Relaxed structures: In0.6875Ga0.3125As/In0.5Ga0.5As0.75Sb0.25 on In0.75Al0.25As(001)

Each layer is strained to the substrate's lattice, and an alloy is one quasirandom cell.

A superlattice of the two layers (As43Ga18In30Sb5), relaxed in r2SCAN:
96
Lattice="8.4584 0 0 0 8.4584 0 0 0 35.7057" pbc="T T T"
In 8.444 8.444 0.634
In 0.007 4.248 0.667
In 4.227 4.256 0.69
Ga 4.252 8.439 0.662
As 2.222 0.002 2.094
As 6.244 8.449 2.122
As 2.112 4.23 2.203
As 6.351 4.236 2.19
In 2.156 2.103 3.709
In 6.307 2.111 3.707
In 6.311 6.349 3.697
In 2.157 6.36 3.702
As 0.002 2.101 5.209
As 8.452 6.36 5.18
As 4.232 2.216 5.327
As 4.247 6.251 5.296
In 8.439 4.248 6.736
In 4.25 8.446 6.737
In 8.434 8.443 6.738
Ga 4.247 4.253 6.753
As 6.24 4.23 8.248
As 2.218 4.326 8.169
As 2.114 8.364 8.223
As 6.34 0.004 8.304
In 2.148 2.118 9.618
Ga 6.305 2.11 9.624
Ga 2.15 6.347 9.608
Ga 6.312 6.351 9.614
As 0.001 6.335 10.9
As 8.357 2.122 10.979
As 4.233 6.437 11.009
As 4.326 2.019 11.092
In 4.257 4.248 12.485
In 8.432 4.249 12.481
Ga 4.251 8.439 12.494
In 8.444 8.438 12.496
As 2.228 -0.001 13.936
As 2.116 4.226 13.967
As 6.344 4.235 14.039
As 6.235 8.445 13.967
In 2.158 2.126 15.512
In 6.3 2.102 15.548
In 2.149 6.33 15.507
In 6.312 6.352 15.543
As 0.014 2.115 17.024
As 0.007 6.346 17.009
As 4.227 6.23 17.12
As 4.213 2.22 17.156
In 0.068 8.447 18.541
In 4.173 8.434 18.546
Ga 4.236 4.247 18.597
In 8.433 4.243 18.581
As 2.207 4.312 19.997
As 6.237 4.231 20.105
As 2.116 8.352 20.135
Sb 6.352 0.007 20.236
In 2.13 2.144 21.492
Ga 2.145 6.289 21.478
Ga 6.304 2.248 21.608
Ga 6.308 6.218 21.595
As 0.038 6.217 22.84
As 8.382 2.233 22.948
As 4.183 6.317 22.94
As 4.281 2.131 23.01
Ga 4.159 4.232 24.321
Ga 0.07 4.258 24.332
In 0.038 8.422 24.334
Ga 4.182 8.448 24.308
As 2.128 4.206 25.684
As 2.233 0.028 25.794
Sb 6.329 4.29 25.815
Sb 6.218 8.383 25.949
In 2.235 6.293 27.253
In 2.167 2.175 27.355
Ga 6.192 6.282 27.472
In 6.323 2.161 27.59
Sb 8.405 6.314 28.827
As 0.084 2.162 28.974
As 4.256 6.197 28.958
As 4.17 2.251 29.082
In 4.17 8.417 30.388
In 0.094 0.047 30.475
Ga 4.23 4.26 30.537
In 8.451 4.204 30.616
As 2.24 4.332 32.009
As 2.155 8.352 32.036
Sb 6.333 0.021 32.093
As 6.219 4.222 32.079
In 2.171 2.111 33.445
Ga 6.28 2.204 33.541
Ga 2.161 6.343 33.452
Ga 6.311 6.266 33.507
As 8.38 2.141 34.831
As 0.019 6.319 34.766
As 4.223 6.423 34.888
As 4.301 2.039 34.99
